Relaxed structures from a DFT study of Co(cyclo[CCHCHCHCH])Cp adsorbed on Co(0001)

They can include metastable forms and reference structures, such as a clean host or a free molecule. Learned potentials proposed many of the starting structures, and made any amorphous part.

A slab (C10Co101H9, net moment 163.2 μB), relaxed in rev-vdW-DF2 with the first 50 atoms held:
120
Lattice="12.3913 0 0 -6.1956 10.7311 0 0 0 25" pbc="T T F"
Co 0 1.431 6
Co 2.478 1.431 6
Co 4.956 1.431 6
Co 7.435 1.431 6
Co 9.913 1.431 6
Co -1.239 3.577 6
Co 1.239 3.577 6
Co 3.717 3.577 6
Co 6.196 3.577 6
Co 8.674 3.577 6
Co -2.478 5.723 6
Co 0 5.723 6
Co 2.478 5.723 6
Co 4.957 5.723 6
Co 7.435 5.723 6
Co -3.717 7.87 6
Co -1.239 7.87 6
Co 1.239 7.87 6
Co 3.717 7.87 6
Co 6.196 7.87 6
Co -4.957 10.016 6
Co -2.478 10.016 6
Co 0 10.016 6
Co 2.478 10.016 6
Co 4.957 10.016 6
Co 1.239 0.715 8.001
Co 3.717 0.715 8.001
Co 6.196 0.715 8.001
Co 8.674 0.715 8.001
Co 11.152 0.715 8.001
Co 0 2.862 8.001
Co 2.478 2.862 8.001
Co 4.957 2.862 8.001
Co 7.435 2.862 8.001
Co 9.913 2.862 8.001
Co -1.239 5.008 8.001
Co 1.239 5.008 8.001
Co 3.717 5.008 8.001
Co 6.196 5.008 8.001
Co 8.674 5.008 8.001
Co -2.478 7.154 8.001
Co 0 7.154 8.001
Co 2.478 7.154 8.001
Co 4.957 7.154 8.001
Co 7.435 7.154 8.001
Co -3.717 9.3 8.001
Co -1.239 9.3 8.001
Co 1.239 9.3 8.001
Co 3.717 9.3 8.001
Co 6.196 9.3 8.001
Co 0.006 1.444 10.047
Co 2.469 1.429 10.037
Co 4.959 1.425 10.03
Co 7.428 1.434 10.038
Co 9.908 1.435 10.028
Co 3.706 3.552 9.982
Co 6.192 3.602 10.049
Co 8.673 3.578 10.03
Co -2.467 5.721 10.041
Co 2.469 5.721 10.036
Co -3.729 7.862 10.047
Co -1.246 7.868 10.036
Co 1.231 7.878 10.011
Co 3.738 7.861 10.045
Co -4.957 10.022 10.043
Co -2.482 10.008 10.035
Co -0.003 10.017 10.044
Co 2.475 10.017 10.037
Co 4.952 10.021 10.024
Co -1.222 3.576 10.052
Co 1.237 3.581 10.079
Co 0.016 5.718 10.055
Co 4.981 5.748 10.057
Co 7.428 5.723 10.064
Co 6.189 7.864 10.073
Co 4.976 2.834 11.949
Co 3.761 4.941 11.881
Co 2.453 7.225 11.945
Co 1.232 0.712 12.005
Co 3.728 0.697 11.955
Co 6.197 0.714 11.986
Co 8.663 0.721 11.98
Co 11.118 0.707 11.951
Co 2.514 2.844 11.999
Co 7.436 2.858 11.972
Co 9.899 2.858 11.963
Co -1.223 5.023 11.985
Co 8.698 4.993 11.956
Co -2.476 7.156 11.976
Co -0.005 7.188 11.964
Co 7.435 7.154 12.026
Co -3.718 9.302 11.978
Co -1.246 9.3 11.983
Co 1.232 9.316 11.98
Co 3.705 9.325 11.971
Co 6.192 9.342 11.952
Co -0.037 2.83 12.067
Co 6.18 4.982 12.1
Co 1.252 5.061 12.122
Co 4.914 7.205 12.142
Co 3.066 5.891 13.761
C 6.281 6.624 13.787
H 7.335 7.02 13.904
C 1.068 2.232 14.003
C 2.288 3.027 13.986
C 0.437 4.488 14.038
C 1.899 4.453 13.964
C -0.067 3.116 14.095
C 5.983 5.245 14.191
H 1.036 1.183 14.326
C 5.18 7.463 14.276
H 3.215 2.668 14.441
H -0.136 5.333 14.425
H 5.271 8.541 14.421
H -1.019 2.835 14.548
H 6.769 4.538 14.472
C 4.738 5.285 14.958
C 4.321 6.646 15.107
H 4.418 4.463 15.598
H 3.658 7.044 15.88

A slab (C10Co101H9, net moment 164.5 μB), relaxed in rev-vdW-DF2 with the first 50 atoms held:
120
Lattice="12.3913 0 0 -6.1956 10.7311 0 0 0 25" pbc="T T F"
Co 0 1.431 6
Co 2.478 1.431 6
Co 4.956 1.431 6
Co 7.435 1.431 6
Co 9.913 1.431 6
Co -1.239 3.577 6
Co 1.239 3.577 6
Co 3.717 3.577 6
Co 6.196 3.577 6
Co 8.674 3.577 6
Co -2.478 5.723 6
Co 0 5.723 6
Co 2.478 5.723 6
Co 4.957 5.723 6
Co 7.435 5.723 6
Co -3.717 7.87 6
Co -1.239 7.87 6
Co 1.239 7.87 6
Co 3.717 7.87 6
Co 6.196 7.87 6
Co -4.957 10.016 6
Co -2.478 10.016 6
Co 0 10.016 6
Co 2.478 10.016 6
Co 4.957 10.016 6
Co 1.239 0.715 8.001
Co 3.717 0.715 8.001
Co 6.196 0.715 8.001
Co 8.674 0.715 8.001
Co 11.152 0.715 8.001
Co 0 2.862 8.001
Co 2.478 2.862 8.001
Co 4.957 2.862 8.001
Co 7.435 2.862 8.001
Co 9.913 2.862 8.001
Co -1.239 5.008 8.001
Co 1.239 5.008 8.001
Co 3.717 5.008 8.001
Co 6.196 5.008 8.001
Co 8.674 5.008 8.001
Co -2.478 7.154 8.001
Co 0 7.154 8.001
Co 2.478 7.154 8.001
Co 4.957 7.154 8.001
Co 7.435 7.154 8.001
Co -3.717 9.3 8.001
Co -1.239 9.3 8.001
Co 1.239 9.3 8.001
Co 3.717 9.3 8.001
Co 6.196 9.3 8.001
Co 0.011 1.44 10.047
Co 2.476 1.431 10.041
Co 4.957 1.431 10.037
Co 7.447 1.424 10.044
Co 9.904 1.425 10.041
Co -1.242 3.574 10.033
Co 1.242 3.577 10.038
Co 6.19 3.576 10.037
Co 8.672 3.58 10.039
Co -2.479 5.725 10.041
Co -0.001 5.724 10.037
Co 2.479 5.725 10.039
Co 4.953 5.718 10.038
Co 7.432 5.722 10.042
Co -3.718 7.869 10.042
Co -1.239 7.87 10.042
Co 1.24 7.876 10.046
Co 3.717 7.882 10.042
Co 6.197 7.867 10.039
Co -4.963 10.016 10.037
Co -2.479 10.014 10.037
Co 0.006 10.014 10.047
Co 4.948 10.014 10.037
Co 3.709 3.573 10.053
Co 2.494 10.024 10.078
Co 1.264 0.688 12.023
Co 3.721 0.705 11.971
Co 6.173 0.725 11.967
Co 11.173 0.727 11.975
Co -0.011 2.909 12.018
Co 2.46 2.854 11.998
Co 4.948 2.861 11.983
Co 7.412 2.885 11.961
Co 9.907 2.884 11.976
Co -1.243 5.018 11.979
Co 1.233 5.021 11.972
Co 3.712 5.002 11.985
Co 6.192 5.005 11.986
Co 8.673 5.016 11.981
Co 2.474 7.134 11.969
Co 4.964 7.119 11.959
Co 7.44 7.15 11.98
Co -2.479 7.156 11.989
Co -0.007 7.153 11.981
Co -3.714 9.296 11.979
Co -1.245 9.297 11.981
Co 1.234 9.3 12
Co 6.207 9.28 11.977
Co 8.623 0.743 12.081
Co 3.721 9.241 12.071
C 10.75 0.5 13.857
C 9.386 1.048 13.988
Co -0.002 1.481 13.953
C 4.41 9.769 13.967
C 3.011 9.431 14.051
C 2.247 10.692 14.059
H 5.218 9.121 14.323
H 9.186 2.058 14.357
H 2.615 2.841 14.38
H 7.449 0.039 14.503
H 2.626 8.514 14.499
C 1.732 2.401 14.85
H 0.347 4.162 15.036
H 2.355 0.263 15.158
C 0.549 3.112 15.231
C 1.614 1.047 15.296
C 0.352 0.915 15.932
C -0.308 2.196 15.893
H -1.293 2.417 16.298
H 12.341 0.007 16.374

A slab (C10Co101H9, net moment 163.2 μB), relaxed in rev-vdW-DF2 with the first 50 atoms held:
120
Lattice="12.3913 0 0 -6.1956 10.7311 0 0 0 25" pbc="T T F"
Co 0 1.431 6
Co 2.478 1.431 6
Co 4.956 1.431 6
Co 7.435 1.431 6
Co 9.913 1.431 6
Co -1.239 3.577 6
Co 1.239 3.577 6
Co 3.717 3.577 6
Co 6.196 3.577 6
Co 8.674 3.577 6
Co -2.478 5.723 6
Co 0 5.723 6
Co 2.478 5.723 6
Co 4.957 5.723 6
Co 7.435 5.723 6
Co -3.717 7.87 6
Co -1.239 7.87 6
Co 1.239 7.87 6
Co 3.717 7.87 6
Co 6.196 7.87 6
Co -4.957 10.016 6
Co -2.478 10.016 6
Co 0 10.016 6
Co 2.478 10.016 6
Co 4.957 10.016 6
Co 1.239 0.715 8.001
Co 3.717 0.715 8.001
Co 6.196 0.715 8.001
Co 8.674 0.715 8.001
Co 11.152 0.715 8.001
Co 0 2.862 8.001
Co 2.478 2.862 8.001
Co 4.957 2.862 8.001
Co 7.435 2.862 8.001
Co 9.913 2.862 8.001
Co -1.239 5.008 8.001
Co 1.239 5.008 8.001
Co 3.717 5.008 8.001
Co 6.196 5.008 8.001
Co 8.674 5.008 8.001
Co -2.478 7.154 8.001
Co 0 7.154 8.001
Co 2.478 7.154 8.001
Co 4.957 7.154 8.001
Co 7.435 7.154 8.001
Co -3.717 9.3 8.001
Co -1.239 9.3 8.001
Co 1.239 9.3 8.001
Co 3.717 9.3 8.001
Co 6.196 9.3 8.001
Co 2.489 1.428 10.041
Co 7.425 1.429 10.035
Co 1.226 3.57 10.048
Co 3.71 3.576 10.036
Co 6.187 3.586 10.011
Co 8.694 3.569 10.045
Co -2.483 5.728 10.024
Co 0 5.729 10.042
Co 2.474 5.716 10.036
Co 4.953 5.725 10.044
Co 7.431 5.725 10.036
Co -3.723 7.873 10.028
Co -1.235 7.883 10.046
Co 1.229 7.869 10.038
Co 3.719 7.864 10.031
Co 6.189 7.872 10.038
Co -4.957 10.017 10.03
Co 2.466 9.991 9.982
Co 4.953 10.041 10.048
Co -0.007 1.431 10.063
Co 4.971 1.426 10.055
Co 9.937 1.456 10.057
Co -1.246 3.571 10.074
Co -2.461 10.015 10.053
Co -0.003 10.02 10.08
Co 8.716 0.648 11.881
Co 7.409 2.933 11.945
Co 3.736 9.272 11.949
Co 1.263 0.701 11.956
Co 3.734 0.73 11.987
Co -0.001 2.861 12.027
Co 2.48 2.864 11.976
Co 4.95 2.897 11.963
Co -1.244 5.049 11.952
Co 1.237 5.009 11.978
Co 3.71 5.009 11.983
Co 6.188 5.023 11.98
Co 8.661 5.032 11.971
Co -2.513 7.145 11.951
Co 2.486 7.137 11.957
Co -0.009 7.151 12.002
Co 4.956 7.152 11.987
Co 7.423 7.159 11.98
Co -3.732 9.296 11.963
Co 1.272 9.284 12.001
Co 6.197 9.296 11.971
Co 11.136 0.688 12.097
Co 6.207 0.771 12.12
Co 9.87 2.911 12.142
Co -1.277 9.266 12.069
Co 8.021 1.595 13.76
C -1.159 2.328 13.788
H -0.106 2.728 13.906
C 5.379 0.222 14.033
C 6.841 0.168 13.964
C -0.214 8.689 14.011
C 1.017 9.468 13.986
C -1.337 9.587 14.095
C 10.94 0.946 14.186
C 10.128 3.16 14.281
H -0.259 7.643 14.338
H 4.817 1.074 14.422
H -2.178 4.238 14.428
H 1.938 9.101 14.447
H 11.73 0.242 14.466
H -2.295 9.32 14.543
C 9.696 0.978 14.955
C 9.275 2.336 15.112
H 9.378 0.151 15.589
H 8.612 2.728 15.888

A slab (C10Co101H9, net moment 164.5 μB), relaxed in rev-vdW-DF2 with the first 50 atoms held:
120
Lattice="12.3913 0 0 -6.1956 10.7311 0 0 0 25" pbc="T T F"
Co 0 1.431 6
Co 2.478 1.431 6
Co 4.956 1.431 6
Co 7.435 1.431 6
Co 9.913 1.431 6
Co -1.239 3.577 6
Co 1.239 3.577 6
Co 3.717 3.577 6
Co 6.196 3.577 6
Co 8.674 3.577 6
Co -2.478 5.723 6
Co 0 5.723 6
Co 2.478 5.723 6
Co 4.957 5.723 6
Co 7.435 5.723 6
Co -3.717 7.87 6
Co -1.239 7.87 6
Co 1.239 7.87 6
Co 3.717 7.87 6
Co 6.196 7.87 6
Co -4.957 10.016 6
Co -2.478 10.016 6
Co 0 10.016 6
Co 2.478 10.016 6
Co 4.957 10.016 6
Co 1.239 0.715 8.001
Co 3.717 0.715 8.001
Co 6.196 0.715 8.001
Co 8.674 0.715 8.001
Co 11.152 0.715 8.001
Co 0 2.862 8.001
Co 2.478 2.862 8.001
Co 4.957 2.862 8.001
Co 7.435 2.862 8.001
Co 9.913 2.862 8.001
Co -1.239 5.008 8.001
Co 1.239 5.008 8.001
Co 3.717 5.008 8.001
Co 6.196 5.008 8.001
Co 8.674 5.008 8.001
Co -2.478 7.154 8.001
Co 0 7.154 8.001
Co 2.478 7.154 8.001
Co 4.957 7.154 8.001
Co 7.435 7.154 8.001
Co -3.717 9.3 8.001
Co -1.239 9.3 8.001
Co 1.239 9.3 8.001
Co 3.717 9.3 8.001
Co 6.196 9.3 8.001
Co -0.002 1.431 10.039
Co 2.479 1.432 10.037
Co 4.956 1.431 10.042
Co 7.434 1.431 10.038
Co 9.913 1.43 10.04
Co -1.24 3.563 10.047
Co 1.236 3.582 10.035
Co 3.718 3.578 10.042
Co 6.194 3.577 10.042
Co 8.676 3.581 10.035
Co -2.478 5.733 10.039
Co -0.002 5.732 10.039
Co 2.481 5.723 10.04
Co 4.956 5.726 10.042
Co 7.431 5.724 10.038
Co -3.706 7.863 10.043
Co 1.227 7.863 10.043
Co 3.719 7.875 10.038
Co 6.193 7.875 10.037
Co -4.957 10.015 10.038
Co -2.474 10.011 10.046
Co -0.005 10.012 10.046
Co 2.477 10.014 10.038
Co -1.24 7.852 10.078
Co 4.955 10.025 10.053
Co 1.249 0.716 11.97
Co 3.717 0.722 11.98
Co 6.193 0.722 11.982
Co 8.659 0.716 11.972
Co 11.148 0.735 11.997
Co 0.04 2.851 12.019
Co 2.485 2.86 11.978
Co 4.955 2.862 11.989
Co 7.426 2.86 11.98
Co 9.87 2.85 12.023
Co -1.24 4.984 11.975
Co 1.261 5.006 11.976
Co 3.723 5.005 11.98
Co 6.188 5.004 11.981
Co 8.65 5.005 11.977
Co 2.509 7.164 11.961
Co 4.955 7.158 11.986
Co 7.401 7.163 11.96
Co -3.737 9.314 11.967
Co -1.24 9.305 12
Co 1.255 9.315 11.968
Co 3.719 9.308 11.985
Co 6.191 9.309 11.984
Co -2.53 7.183 12.077
Co 0.051 7.182 12.075
C -1.238 5.465 13.856
Co -1.237 3.554 13.953
C -2.413 6.35 13.978
C -0.062 6.344 13.977
C -1.971 7.719 14.055
C -0.496 7.716 14.054
H -3.383 5.998 14.343
H 0.908 5.989 14.338
H 10.979 0.613 14.386
H -2.552 8.528 14.501
H 0.089 8.521 14.501
C 11.068 1.595 14.856
H 0.903 1.87 15.002
C -0.096 2.241 15.214
H 8.923 2.17 15.2
C 9.978 2.398 15.319
C -1.861 3.548 15.944
C -0.424 3.45 15.879
H 0.281 4.179 16.27
H -2.422 4.362 16.396
